Relaxed structures from a DFT study of Ni on Ru's site at the coherent twin boundary on (10-11) in Ru (P63/mmc)

They can include metastable forms and reference structures, such as a clean host or a free molecule. Learned potentials proposed many of the starting structures, and made any amorphous part.

A guest at one site (NiRu251), relaxed in r2SCAN:
252
Lattice="0 -9.7272 0 9.465 4.8636 0 0 0 37.0777" pbc="T T T"
Ru -0.001 -4.647 0.81
Ru 2.705 -4.647 0.81
Ru 5.408 -4.648 0.81
Ru 8.113 -4.647 0.81
Ru 1.352 0.216 0.81
Ru 4.056 0.216 0.81
Ru 6.762 0.216 0.81
Ru -0.001 -7.266 1.15
Ru 2.705 -7.266 1.15
Ru 1.352 -2.402 1.152
Ru 4.056 -2.404 1.153
Ru 6.76 -2.403 1.152
Ru 5.409 2.461 1.152
Ru 8.113 2.46 1.153
Ru 1.352 -5.775 2.854
Ru 4.056 -5.772 2.865
Ru 6.761 -5.771 2.859
Ru 0 -0.908 2.861
Ru 2.704 -0.908 2.861
Ru 5.408 -0.908 2.859
Ru 8.113 -0.909 2.865
Ru 1.352 -8.388 3.209
Ru 0.002 -3.532 3.206
Ru 2.703 -3.532 3.206
Ru 5.41 -3.528 3.204
Ru 8.114 -3.532 3.208
Ru 4.055 1.332 3.208
Ru 6.76 1.336 3.204
Ru 0.004 -6.908 4.929
Ru 2.701 -6.908 4.929
Ru 5.408 -6.912 4.926
Ru 1.352 -2.043 4.924
Ru 4.056 -2.039 4.929
Ru 6.762 -2.048 4.926
Ru 8.113 2.824 4.929
Ru 1.352 -4.658 5.245
Ru 6.758 -4.661 5.245
Ru 5.412 0.202 5.245
Ru 0.005 -9.518 5.251
Ru 4.047 -4.67 5.259
Ru 2.699 0.209 5.251
Ru 8.123 0.193 5.259
Ru 0.002 -3.169 6.943
Ru 2.703 -3.169 6.943
Ru 5.41 -3.176 6.947
Ru 8.118 -3.17 6.943
Ru 4.051 1.694 6.943
Ru 6.759 1.687 6.947
Ru 1.352 -8.046 6.977
Ru 0.008 -5.752 7.335
Ru 2.696 -5.752 7.335
Ru 5.406 -5.753 7.335
Ru 1.352 -0.88 7.342
Ru 4.061 -0.895 7.331
Ru 6.763 -0.889 7.335
Ru 8.109 3.968 7.331
Ru 0.038 -9.182 9.217
Ni 1.352 -6.91 9.217
Ru 4.028 -6.947 9.217
Ru 1.352 -4.32 9.217
Ru 4.06 -4.318 9.217
Ru 6.761 -4.318 9.217
Ru 2.709 -2.08 9.217
Ru 5.421 -2.075 9.217
Ru 8.141 -2.084 9.217
Ru 2.666 0.545 9.217
Ru 5.408 0.546 9.217
Ru 8.109 0.545 9.217
Ru 6.749 2.789 9.217
Ru 9.46 2.783 9.217
Ru 0.008 -5.752 11.098
Ru 2.696 -5.752 11.098
Ru 5.406 -5.753 11.098
Ru 1.352 -0.88 11.092
Ru 4.061 -0.895 11.103
Ru 6.763 -0.889 11.098
Ru 8.109 3.968 11.103
Ru 1.352 -8.046 11.456
Ru 0.002 -3.169 11.49
Ru 2.703 -3.169 11.49
Ru 5.41 -3.176 11.486
Ru 8.118 -3.17 11.491
Ru 4.051 1.694 11.491
Ru 6.759 1.687 11.486
Ru 0.005 -9.518 13.182
Ru 1.352 -4.658 13.188
Ru 4.047 -4.67 13.174
Ru 6.758 -4.661 13.188
Ru 2.699 0.209 13.182
Ru 5.412 0.202 13.188
Ru 8.123 0.193 13.174
Ru 0.004 -6.908 13.504
Ru 2.701 -6.908 13.504
Ru 5.408 -6.912 13.507
Ru 1.352 -2.043 13.509
Ru 4.056 -2.039 13.505
Ru 6.762 -2.048 13.507
Ru 8.113 2.824 13.505
Ru 1.352 -8.388 15.225
Ru 0.002 -3.532 15.228
Ru 2.703 -3.532 15.228
Ru 5.41 -3.528 15.23
Ru 8.114 -3.532 15.226
Ru 4.055 1.332 15.226
Ru 6.76 1.336 15.23
Ru 1.352 -5.775 15.579
Ru 4.056 -5.772 15.569
Ru 6.761 -5.771 15.575
Ru 0 -0.908 15.573
Ru 2.704 -0.908 15.573
Ru 5.408 -0.908 15.575
Ru 8.113 -0.909 15.569
Ru -0.001 -7.266 17.283
Ru 2.705 -7.266 17.283
Ru 1.352 -2.402 17.281
Ru 4.056 -2.404 17.281
Ru 6.76 -2.403 17.281
Ru 5.409 2.461 17.281
Ru 8.113 2.46 17.281
Ru -0.001 -4.647 17.623
Ru 2.705 -4.647 17.623
Ru 5.408 -4.648 17.624
Ru 8.113 -4.647 17.623
Ru 1.352 0.216 17.623
Ru 4.056 0.216 17.623
Ru 6.762 0.216 17.624
Ru 1.352 -6.138 19.337
Ru 4.056 -6.137 19.338
Ru 6.76 -6.137 19.338
Ru 0 -1.274 19.338
Ru 2.704 -1.274 19.338
Ru 5.409 -1.274 19.338
Ru 8.113 -1.274 19.338
Ru 0 -8.382 19.679
Ru 1.352 -3.518 19.678
Ru 4.056 -3.518 19.678
Ru 6.761 -3.518 19.679
Ru 2.705 1.345 19.679
Ru 5.409 1.346 19.679
Ru 8.113 1.345 19.678
Ru 0 -5.012 21.388
Ru 2.704 -5.012 21.388
Ru 5.409 -5.013 21.387
Ru 8.113 -5.013 21.387
Ru 1.352 -0.15 21.387
Ru 4.057 -0.149 21.387
Ru 6.761 -0.15 21.387
Ru 1.352 -7.255 21.734
Ru 4.056 -7.255 21.734
Ru 0 -2.391 21.734
Ru 2.704 -2.391 21.734
Ru 5.409 -2.392 21.734
Ru 8.113 -2.392 21.734
Ru 6.761 2.472 21.734
Ru 0 -8.741 23.456
Ru 1.352 -3.878 23.455
Ru 4.056 -3.877 23.456
Ru 6.761 -3.877 23.456
Ru 2.704 0.986 23.456
Ru 5.408 0.986 23.456
Ru 8.113 0.986 23.456
Ru 0 -6.124 23.777
Ru 2.704 -6.124 23.777
Ru 5.409 -6.124 23.776
Ru 1.352 -1.26 23.776
Ru 4.056 -1.26 23.776
Ru 6.761 -1.26 23.776
Ru 8.113 3.603 23.776
Ru 1.352 -7.614 25.477
Ru 4.057 -7.614 25.477
Ru 5.408 -2.75 25.477
Ru 8.113 -2.75 25.477
Ru 0 -2.75 25.477
Ru 2.704 -2.75 25.477
Ru 6.761 2.113 25.477
Ru 1.352 -5.036 25.867
Ru 4.056 -5.035 25.868
Ru 6.76 -5.035 25.868
Ru 0 -0.172 25.868
Ru 2.704 -0.172 25.868
Ru 5.409 -0.172 25.868
Ru 8.113 -0.172 25.868
Ru 1.352 -8.705 27.756
Ru 0 -6.465 27.756
Ru 2.704 -6.465 27.756
Ru 5.408 -6.465 27.756
Ru 0 -3.841 27.756
Ru 2.704 -3.841 27.756
Ru 5.409 -3.841 27.756
Ru 8.113 -3.841 27.756
Ru 1.352 -1.601 27.756
Ru 4.056 -1.601 27.756
Ru 6.761 -1.601 27.756
Ru 4.056 1.022 27.756
Ru 6.76 1.022 27.756
Ru 8.113 3.262 27.756
Ru 1.352 -5.036 29.644
Ru 4.056 -5.035 29.643
Ru 6.76 -5.035 29.643
Ru 0 -0.172 29.643
Ru 2.704 -0.172 29.643
Ru 5.409 -0.172 29.643
Ru 8.113 -0.172 29.643
Ru 1.352 -7.614 30.034
Ru 4.057 -7.614 30.034
Ru 5.408 -2.75 30.034
Ru 8.113 -2.75 30.034
Ru 0 -2.75 30.034
Ru 2.704 -2.75 30.034
Ru 6.761 2.113 30.034
Ru 0 -6.124 31.734
Ru 2.704 -6.124 31.734
Ru 5.409 -6.124 31.735
Ru 1.352 -1.26 31.735
Ru 4.056 -1.26 31.735
Ru 6.761 -1.26 31.735
Ru 8.113 3.603 31.735
Ru 0 -8.741 32.055
Ru 1.352 -3.878 32.056
Ru 4.056 -3.877 32.055
Ru 6.761 -3.877 32.055
Ru 2.704 0.986 32.055
Ru 5.408 0.986 32.055
Ru 8.113 0.986 32.055
Ru 1.352 -7.255 33.777
Ru 4.056 -7.255 33.777
Ru 0 -2.391 33.777
Ru 2.704 -2.391 33.777
Ru 5.409 -2.392 33.777
Ru 8.113 -2.392 33.777
Ru 6.761 2.472 33.777
Ru 0 -5.012 34.124
Ru 2.704 -5.012 34.124
Ru 5.409 -5.013 34.124
Ru 8.113 -5.013 34.124
Ru 1.352 -0.15 34.124
Ru 4.057 -0.149 34.124
Ru 6.761 -0.15 34.124
Ru 0 -8.382 35.832
Ru 1.352 -3.518 35.833
Ru 4.056 -3.518 35.833
Ru 6.761 -3.518 35.832
Ru 2.705 1.345 35.832
Ru 5.409 1.346 35.832
Ru 8.113 1.345 35.833
Ru 1.352 -6.138 36.174
Ru 4.056 -6.137 36.174
Ru 6.76 -6.137 36.173
Ru 0 -1.274 36.173
Ru 2.704 -1.274 36.173
Ru 5.409 -1.274 36.173
Ru 8.113 -1.274 36.174

A guest at one site (NiRu251), relaxed in r2SCAN:
252
Lattice="0 -9.7272 0 9.465 4.8636 0 0 0 37.0777" pbc="T T T"
Ru 0 -4.648 0.806
Ru 2.704 -4.647 0.807
Ru 5.408 -4.648 0.806
Ru 8.112 -4.647 0.806
Ru 1.352 0.216 0.804
Ru 4.057 0.216 0.804
Ru 6.762 0.216 0.806
Ru 0 -7.266 1.147
Ru 2.704 -7.266 1.147
Ru 1.352 -2.404 1.146
Ru 4.056 -2.404 1.146
Ru 6.761 -2.403 1.147
Ru 5.409 2.461 1.147
Ru 8.113 2.461 1.147
Ru 1.35 -5.775 2.853
Ru 4.058 -5.775 2.853
Ru 6.761 -5.771 2.852
Ru 0 -0.91 2.855
Ru 2.704 -0.904 2.855
Ru 5.408 -0.91 2.855
Ru 8.112 -0.908 2.852
Ru 1.351 -8.396 3.198
Ru 0 -3.531 3.2
Ru 2.704 -3.524 3.205
Ru 5.409 -3.531 3.2
Ru 8.116 -3.529 3.203
Ru 4.057 1.331 3.198
Ru 6.758 1.335 3.203
Ru 0.008 -6.912 4.932
Ru 2.704 -6.905 4.917
Ru 5.4 -6.912 4.932
Ru 1.348 -2.042 4.922
Ru 4.06 -2.042 4.922
Ru 6.761 -2.044 4.921
Ru 8.112 2.82 4.921
Ru 1.354 -4.66 5.24
Ru 4.055 -4.66 5.24
Ru 6.757 -4.662 5.243
Ru 9.459 -4.663 5.239
Ru 2.704 0.202 5.24
Ru 5.414 0.201 5.239
Ru 8.117 0.201 5.243
Ru 1.351 -8.039 6.938
Ru 0.002 -3.169 6.939
Ru 2.704 -3.174 6.946
Ru 5.407 -3.169 6.939
Ru 8.113 -3.171 6.943
Ru 4.057 1.689 6.938
Ru 6.761 1.692 6.943
Ru -0.001 -5.746 7.34
Ru 2.704 -5.75 7.323
Ru 5.409 -5.746 7.34
Ru 1.363 -0.898 7.325
Ru 4.045 -0.898 7.325
Ru 6.759 -0.884 7.329
Ru 8.114 3.98 7.329
Ru 0.008 -9.177 9.217
Ru 1.379 -6.953 9.217
Ru 4.03 -6.953 9.217
Ru 1.365 -4.317 9.217
Ru 4.044 -4.317 9.217
Ru 6.784 -4.316 9.217
Ru 5.411 -2.079 9.217
Ru 8.114 -2.075 9.217
Ru 2.704 -2.042 9.217
Ni 2.704 0.54 9.217
Ru 8.089 0.547 9.217
Ru 5.401 0.551 9.217
Ru 6.76 2.789 9.217
Ru 9.462 2.784 9.217
Ru -0.001 -5.746 11.093
Ru 2.704 -5.75 11.111
Ru 5.409 -5.746 11.093
Ru 1.363 -0.898 11.108
Ru 4.045 -0.898 11.108
Ru 6.759 -0.884 11.104
Ru 8.114 3.98 11.104
Ru 1.351 -8.039 11.496
Ru 0.002 -3.169 11.495
Ru 2.704 -3.174 11.488
Ru 5.407 -3.169 11.495
Ru 8.113 -3.171 11.49
Ru 4.057 1.689 11.496
Ru 6.761 1.692 11.49
Ru 1.354 -4.66 13.193
Ru 4.055 -4.66 13.193
Ru 6.757 -4.662 13.191
Ru 9.459 -4.663 13.195
Ru 2.704 0.202 13.193
Ru 5.414 0.201 13.195
Ru 8.117 0.201 13.191
Ru 0.008 -6.912 13.501
Ru 2.704 -6.905 13.517
Ru 5.4 -6.912 13.501
Ru 1.348 -2.042 13.512
Ru 4.06 -2.042 13.512
Ru 6.761 -2.044 13.513
Ru 8.112 2.82 13.513
Ru 1.351 -8.396 15.235
Ru 0 -3.531 15.233
Ru 2.704 -3.524 15.229
Ru 5.409 -3.531 15.233
Ru 8.116 -3.529 15.231
Ru 4.057 1.331 15.235
Ru 6.758 1.335 15.231
Ru 1.35 -5.775 15.581
Ru 4.058 -5.775 15.581
Ru 6.761 -5.771 15.581
Ru 0 -0.91 15.579
Ru 2.704 -0.904 15.578
Ru 5.408 -0.91 15.579
Ru 8.112 -0.908 15.581
Ru 0 -7.266 17.287
Ru 2.704 -7.266 17.286
Ru 1.352 -2.404 17.287
Ru 4.056 -2.404 17.287
Ru 6.761 -2.403 17.287
Ru 5.409 2.461 17.287
Ru 8.113 2.461 17.287
Ru 0 -4.648 17.627
Ru 2.704 -4.647 17.626
Ru 5.408 -4.648 17.627
Ru 8.112 -4.647 17.628
Ru 1.352 0.216 17.629
Ru 4.057 0.216 17.629
Ru 6.762 0.216 17.628
Ru 1.352 -6.137 19.342
Ru 4.056 -6.137 19.342
Ru 6.76 -6.137 19.342
Ru 0 -1.274 19.342
Ru 2.704 -1.274 19.342
Ru 5.409 -1.274 19.342
Ru 8.113 -1.274 19.342
Ru 0 -8.382 19.682
Ru 1.352 -3.519 19.683
Ru 4.056 -3.519 19.683
Ru 6.761 -3.519 19.683
Ru 2.704 1.345 19.682
Ru 5.409 1.345 19.682
Ru 8.112 1.345 19.683
Ru 0 -5.013 21.39
Ru 2.704 -5.012 21.39
Ru 5.409 -5.013 21.39
Ru 8.113 -5.013 21.39
Ru 1.352 -0.15 21.39
Ru 4.057 -0.15 21.39
Ru 6.76 -0.15 21.39
Ru 1.353 -7.255 21.737
Ru 4.056 -7.255 21.737
Ru 0 -2.392 21.736
Ru 2.704 -2.392 21.736
Ru 5.409 -2.392 21.736
Ru 8.112 -2.392 21.737
Ru 6.761 2.472 21.737
Ru 0 -8.741 23.458
Ru 1.352 -3.877 23.458
Ru 4.056 -3.877 23.458
Ru 6.761 -3.877 23.458
Ru 2.704 0.986 23.459
Ru 5.409 0.986 23.458
Ru 8.113 0.986 23.458
Ru 0 -6.124 23.778
Ru 2.704 -6.124 23.778
Ru 5.409 -6.124 23.778
Ru 1.352 -1.26 23.779
Ru 4.056 -1.26 23.779
Ru 6.761 -1.26 23.779
Ru 8.113 3.603 23.779
Ru 1.352 -7.614 25.478
Ru 4.056 -7.614 25.478
Ru 0 -2.75 25.478
Ru 2.704 -2.75 25.478
Ru 5.409 -2.75 25.478
Ru 8.113 -2.75 25.478
Ru 6.761 2.113 25.478
Ru 1.352 -5.035 25.869
Ru 4.057 -5.035 25.869
Ru 6.761 -5.036 25.869
Ru 0 -0.172 25.869
Ru 2.704 -0.172 25.869
Ru 5.409 -0.172 25.869
Ru 8.113 -0.172 25.869
Ru 1.352 -8.705 27.756
Ru 0 -6.465 27.756
Ru 2.704 -6.465 27.756
Ru 5.409 -6.465 27.756
Ru 0 -3.842 27.756
Ru 2.704 -3.842 27.756
Ru 5.409 -3.842 27.756
Ru 8.113 -3.842 27.756
Ru 1.352 -1.601 27.756
Ru 4.056 -1.601 27.756
Ru 6.761 -1.602 27.756
Ru 4.056 1.022 27.756
Ru 6.76 1.022 27.756
Ru 8.113 3.262 27.756
Ru 1.352 -5.035 29.642
Ru 4.057 -5.035 29.642
Ru 6.761 -5.036 29.642
Ru 0 -0.172 29.643
Ru 2.704 -0.172 29.643
Ru 5.409 -0.172 29.643
Ru 8.113 -0.172 29.642
Ru 1.352 -7.614 30.033
Ru 4.056 -7.614 30.033
Ru 0 -2.75 30.033
Ru 2.704 -2.75 30.033
Ru 5.409 -2.75 30.033
Ru 8.113 -2.75 30.033
Ru 6.761 2.113 30.033
Ru 0 -6.124 31.733
Ru 2.704 -6.124 31.733
Ru 5.409 -6.124 31.733
Ru 1.352 -1.26 31.732
Ru 4.056 -1.26 31.732
Ru 6.761 -1.26 31.732
Ru 8.113 3.603 31.732
Ru 0 -8.741 32.053
Ru 1.352 -3.877 32.053
Ru 4.056 -3.877 32.053
Ru 6.761 -3.877 32.053
Ru 2.704 0.986 32.053
Ru 5.409 0.986 32.053
Ru 8.113 0.986 32.053
Ru 1.353 -7.255 33.774
Ru 4.056 -7.255 33.774
Ru 0 -2.392 33.775
Ru 2.704 -2.392 33.775
Ru 5.409 -2.392 33.775
Ru 8.112 -2.392 33.774
Ru 6.761 2.472 33.774
Ru 0 -5.013 34.121
Ru 2.704 -5.012 34.121
Ru 5.409 -5.013 34.121
Ru 8.113 -5.013 34.121
Ru 1.352 -0.15 34.121
Ru 4.057 -0.15 34.121
Ru 6.76 -0.15 34.121
Ru 0 -8.382 35.829
Ru 1.352 -3.519 35.828
Ru 4.056 -3.519 35.828
Ru 6.761 -3.519 35.828
Ru 2.704 1.345 35.829
Ru 5.409 1.345 35.829
Ru 8.112 1.345 35.828
Ru 1.352 -6.137 36.169
Ru 4.056 -6.137 36.169
Ru 6.76 -6.137 36.169
Ru 0 -1.274 36.169
Ru 2.704 -1.274 36.169
Ru 5.409 -1.274 36.169
Ru 8.113 -1.274 36.169

A guest at one site (NiRu251), relaxed in r2SCAN:
252
Lattice="0 -9.7272 0 9.465 4.8636 0 0 0 37.0777" pbc="T T T"
Ru 0 -4.651 0.813
Ru 2.704 -4.651 0.806
Ru 5.408 -4.651 0.813
Ru 8.113 -4.65 0.809
Ru 1.352 0.213 0.809
Ru 4.056 0.213 0.809
Ru 6.76 0.214 0.809
Ru 1.353 -2.409 1.149
Ru 4.055 -2.409 1.149
Ru 6.76 -2.405 1.149
Ru 8.113 2.459 1.149
Ru 0 -7.27 1.151
Ru 2.704 -7.264 1.152
Ru 5.409 2.457 1.151
Ru 1.354 -5.776 2.856
Ru 4.055 -5.776 2.856
Ru 6.762 -5.775 2.856
Ru 0.001 -0.91 2.862
Ru 2.704 -0.909 2.853
Ru 5.408 -0.91 2.862
Ru 8.112 -0.911 2.856
Ru 1.353 -8.396 3.203
Ru 0.008 -3.541 3.214
Ru 2.704 -3.528 3.206
Ru 5.401 -3.541 3.214
Ru 8.112 -3.531 3.204
Ru 4.055 1.332 3.203
Ru 6.761 1.333 3.204
Ru 0.001 -6.908 4.928
Ru 2.704 -6.92 4.936
Ru 5.407 -6.908 4.928
Ru 1.355 -2.049 4.925
Ru 4.054 -2.049 4.925
Ru 6.762 -2.045 4.923
Ru 8.112 2.818 4.923
Ru 6.763 -4.662 5.241
Ru 2.704 0.197 5.239
Ru 8.111 0.202 5.241
Ru 0 -9.529 5.25
Ru 1.361 -4.67 5.253
Ru 4.047 -4.67 5.253
Ru 5.409 0.198 5.25
Ru 1.368 -8.037 6.929
Ru -0.001 -3.172 6.939
Ru 5.409 -3.172 6.939
Ru 8.113 -3.171 6.944
Ru 4.04 1.69 6.929
Ru 6.76 1.693 6.944
Ru 2.704 -3.173 6.966
Ru 0.012 -5.745 7.335
Ni 2.704 -5.734 7.31
Ru 5.397 -5.745 7.335
Ru 1.356 -0.886 7.329
Ru 4.053 -0.886 7.329
Ru 6.777 -0.883 7.329
Ru 8.096 3.98 7.329
Ru 0.001 -9.177 9.215
Ru 1.383 -6.926 9.188
Ru 4.025 -6.926 9.188
Ru 1.356 -4.302 9.231
Ru 4.053 -4.302 9.231
Ru 6.759 -4.32 9.219
Ru 2.704 -2.078 9.22
Ru 5.415 -2.07 9.214
Ru 8.115 -2.078 9.215
Ru 2.704 0.545 9.225
Ru 8.115 0.544 9.219
Ru 5.407 0.551 9.215
Ru 6.759 2.786 9.215
Ru 9.458 2.794 9.214
Ru 0.004 -5.757 11.095
Ru 5.404 -5.757 11.095
Ru 2.704 -5.734 11.096
Ru 1.346 -0.883 11.1
Ru 4.062 -0.883 11.1
Ru 6.756 -0.882 11.101
Ru 8.117 3.981 11.101
Ru 1.351 -8.028 11.474
Ru 0.006 -3.179 11.479
Ru 2.704 -3.165 11.497
Ru 5.403 -3.179 11.479
Ru 8.112 -3.166 11.489
Ru 4.057 1.699 11.474
Ru 6.761 1.697 11.489
Ru 0.001 -9.523 13.187
Ru 1.351 -4.661 13.191
Ru 4.057 -4.661 13.191
Ru 6.758 -4.658 13.186
Ru 2.704 0.212 13.182
Ru 5.407 0.204 13.187
Ru 8.116 0.206 13.186
Ru 0 -6.907 13.506
Ru 2.704 -6.904 13.505
Ru 5.408 -6.907 13.506
Ru 1.352 -2.042 13.511
Ru 4.057 -2.042 13.511
Ru 6.76 -2.04 13.511
Ru 8.113 2.824 13.511
Ru 1.352 -8.391 15.229
Ru 0 -3.528 15.23
Ru 2.704 -3.528 15.23
Ru 5.408 -3.528 15.23
Ru 8.112 -3.528 15.229
Ru 4.056 1.337 15.229
Ru 6.761 1.336 15.229
Ru 1.353 -5.77 15.578
Ru 4.056 -5.77 15.578
Ru 6.761 -5.77 15.576
Ru 0 -0.906 15.575
Ru 2.704 -0.907 15.574
Ru 5.408 -0.906 15.575
Ru 8.113 -0.907 15.576
Ru 0 -7.266 17.284
Ru 2.704 -7.265 17.284
Ru 1.352 -2.401 17.284
Ru 4.056 -2.401 17.284
Ru 6.761 -2.401 17.284
Ru 5.408 2.461 17.284
Ru 8.113 2.463 17.284
Ru 0 -4.646 17.625
Ru 2.704 -4.647 17.626
Ru 5.409 -4.646 17.625
Ru 8.112 -4.646 17.625
Ru 1.353 0.218 17.625
Ru 4.056 0.218 17.625
Ru 6.761 0.218 17.625
Ru 1.352 -6.137 19.34
Ru 4.057 -6.137 19.34
Ru 6.761 -6.137 19.34
Ru 0 -1.273 19.339
Ru 2.704 -1.272 19.34
Ru 5.409 -1.273 19.339
Ru 8.113 -1.273 19.34
Ru 0 -8.381 19.681
Ru 1.352 -3.517 19.681
Ru 4.056 -3.517 19.681
Ru 6.761 -3.518 19.681
Ru 2.704 1.346 19.681
Ru 5.409 1.346 19.681
Ru 8.113 1.346 19.681
Ru 0 -5.013 21.389
Ru 2.704 -5.013 21.389
Ru 5.409 -5.013 21.389
Ru 8.113 -5.013 21.389
Ru 1.352 -0.149 21.389
Ru 4.056 -0.149 21.389
Ru 6.761 -0.149 21.389
Ru 1.352 -7.255 21.736
Ru 4.056 -7.255 21.736
Ru 0 -2.391 21.735
Ru 2.704 -2.392 21.735
Ru 5.409 -2.391 21.735
Ru 8.113 -2.391 21.736
Ru 6.76 2.472 21.736
Ru 0 -8.741 23.457
Ru 1.352 -3.877 23.457
Ru 4.056 -3.877 23.457
Ru 6.761 -3.877 23.457
Ru 2.704 0.986 23.458
Ru 5.409 0.986 23.457
Ru 8.113 0.986 23.457
Ru 0 -6.124 23.778
Ru 2.704 -6.124 23.778
Ru 5.408 -6.124 23.778
Ru 1.352 -1.26 23.778
Ru 4.057 -1.26 23.778
Ru 6.761 -1.26 23.778
Ru 8.113 3.603 23.778
Ru 1.352 -7.614 25.478
Ru 4.056 -7.614 25.478
Ru 0 -2.751 25.478
Ru 2.704 -2.751 25.478
Ru 5.409 -2.751 25.478
Ru 8.113 -2.751 25.478
Ru 6.761 2.113 25.478
Ru 1.352 -5.036 25.869
Ru 4.057 -5.036 25.869
Ru 6.761 -5.036 25.869
Ru 0 -0.173 25.869
Ru 2.704 -0.173 25.869
Ru 5.408 -0.173 25.869
Ru 8.113 -0.172 25.869
Ru 1.352 -8.706 27.756
Ru 0 -6.466 27.756
Ru 2.704 -6.466 27.756
Ru 5.408 -6.466 27.756
Ru 0 -3.842 27.756
Ru 2.704 -3.842 27.756
Ru 5.409 -3.842 27.756
Ru 8.113 -3.842 27.756
Ru 1.352 -1.602 27.756
Ru 4.057 -1.602 27.756
Ru 6.761 -1.602 27.756
Ru 4.056 1.021 27.756
Ru 6.761 1.021 27.756
Ru 8.113 3.261 27.756
Ru 1.352 -5.037 29.643
Ru 4.056 -5.037 29.643
Ru 6.761 -5.037 29.644
Ru 0 -0.173 29.644
Ru 2.704 -0.174 29.644
Ru 5.408 -0.173 29.644
Ru 8.113 -0.173 29.644
Ru 1.352 -7.615 30.034
Ru 4.056 -7.615 30.034
Ru 0 -2.752 30.035
Ru 2.704 -2.753 30.035
Ru 5.409 -2.752 30.035
Ru 8.113 -2.752 30.035
Ru 6.761 2.112 30.035
Ru 0 -6.126 31.735
Ru 2.704 -6.126 31.735
Ru 5.409 -6.126 31.735
Ru 1.352 -1.262 31.734
Ru 4.056 -1.262 31.734
Ru 6.761 -1.262 31.735
Ru 8.113 3.602 31.735
Ru 0 -8.742 32.055
Ru 1.352 -3.879 32.055
Ru 4.056 -3.879 32.055
Ru 6.761 -3.879 32.055
Ru 2.704 0.984 32.055
Ru 5.409 0.985 32.055
Ru 8.113 0.984 32.055
Ru 1.352 -7.258 33.776
Ru 4.056 -7.258 33.776
Ru 0 -2.394 33.777
Ru 2.704 -2.394 33.778
Ru 5.408 -2.394 33.777
Ru 8.113 -2.394 33.777
Ru 6.761 2.47 33.777
Ru 0 -5.015 34.123
Ru 2.704 -5.015 34.124
Ru 5.409 -5.015 34.123
Ru 8.113 -5.015 34.124
Ru 1.352 -0.152 34.123
Ru 4.056 -0.152 34.123
Ru 6.761 -0.152 34.124
Ru 0 -8.384 35.832
Ru 1.351 -3.521 35.831
Ru 4.057 -3.521 35.831
Ru 6.761 -3.521 35.831
Ru 2.704 1.342 35.832
Ru 5.408 1.343 35.832
Ru 8.113 1.342 35.831
Ru 1.352 -6.14 36.171
Ru 4.057 -6.14 36.171
Ru 6.762 -6.14 36.173
Ru 0 -1.277 36.173
Ru 2.704 -1.277 36.173
Ru 5.409 -1.277 36.173
Ru 8.112 -1.277 36.173
